Relaxed surfaces of Sc7Ge4Li3S42Mo12 (P1)

Miller indices refer to the conventional cell with roughly a = 11.0 Å, b = 11.0 Å, c = 13.5 Å, alpha = 90.0°, beta = 90.0°, gamma = 120.0°. A slab's termination, or an adsorbate's site, needn't be the most stable one. Unless it was free, the lattice is the bulk crystal's, which may come from another functional.

A (001) slab (4 Ge, 3 Li, 12 Mo, 42 S and 7 Sc atoms), relaxed in r2SCAN with the first 12 atoms held:
68
Lattice="11.019 0 0 -5.5008 9.5506 0 0 0 26.0356" pbc="T T F"
Li 0.546 0.872 13.067
S 0.556 5.05 14.127
S 4.211 5.124 14.146
S -1.317 8.32 14.132
S 2.452 8.336 14.129
S 6.097 1.855 14.204
S 7.981 5.127 14.201
S 2.377 1.888 14.398
S 9.76 1.913 14.439
S 6.102 8.331 14.399
Ge 6.086 4.04 14.639
Ge 0.576 7.228 14.623
S 0.522 0.914 7.45
S 6.031 0.913 7.442
S 3.283 2.506 7.441
S 8.784 2.509 7.441
S 0.523 4.098 7.44
S 6.034 4.097 7.446
S -2.229 5.69 7.442
S 3.28 5.689 7.442
S 0.527 7.281 7.443
S 6.035 7.276 7.441
S -2.225 8.873 7.44
S 3.283 8.871 7.44
Mo 2.368 0.916 8.994
Mo 7.869 0.914 8.994
Mo -0.402 2.513 8.994
Mo 5.116 2.504 8.998
Mo 2.361 4.096 8.994
Mo 7.871 4.1 8.998
Mo -0.392 5.689 8.995
Mo 5.115 5.688 8.999
Mo -3.146 7.282 8.994
Mo 2.364 7.282 8.995
Mo -0.39 8.872 8.996
Mo 5.117 8.863 8.994
S 0.521 0.913 10.538
S 6.033 0.909 10.549
S 0.524 4.097 10.546
S -2.227 5.693 10.549
S 3.275 5.689 10.549
S -2.226 8.873 10.547
S 3.284 8.872 10.546
S 3.282 2.508 10.551
S 8.782 2.508 10.552
S 6.034 4.097 10.555
S 0.527 7.28 10.552
S 6.037 7.275 10.551
Sc 4.226 0.845 15.732
Sc 2.375 4.041 15.709
Sc -3.092 7.248 15.733
Sc 4.233 7.258 15.71
Sc 7.948 0.843 15.824
Sc -1.234 4.023 15.818
Sc 0.537 0.878 15.945
Ge 0.577 7.226 16.942
Ge 6.153 4.003 16.967
S 0.609 3.056 17.272
S -3.081 9.341 17.345
S 4.206 9.279 17.275
S 4.205 2.956 17.373
S 2.478 6.127 17.358
S -1.328 6.15 17.393
S 6.087 6.213 17.374
S 0.556 9.413 17.395
S 8.002 2.935 17.504
Li 2.338 1.948 18.438
Li 6.03 8.333 18.44
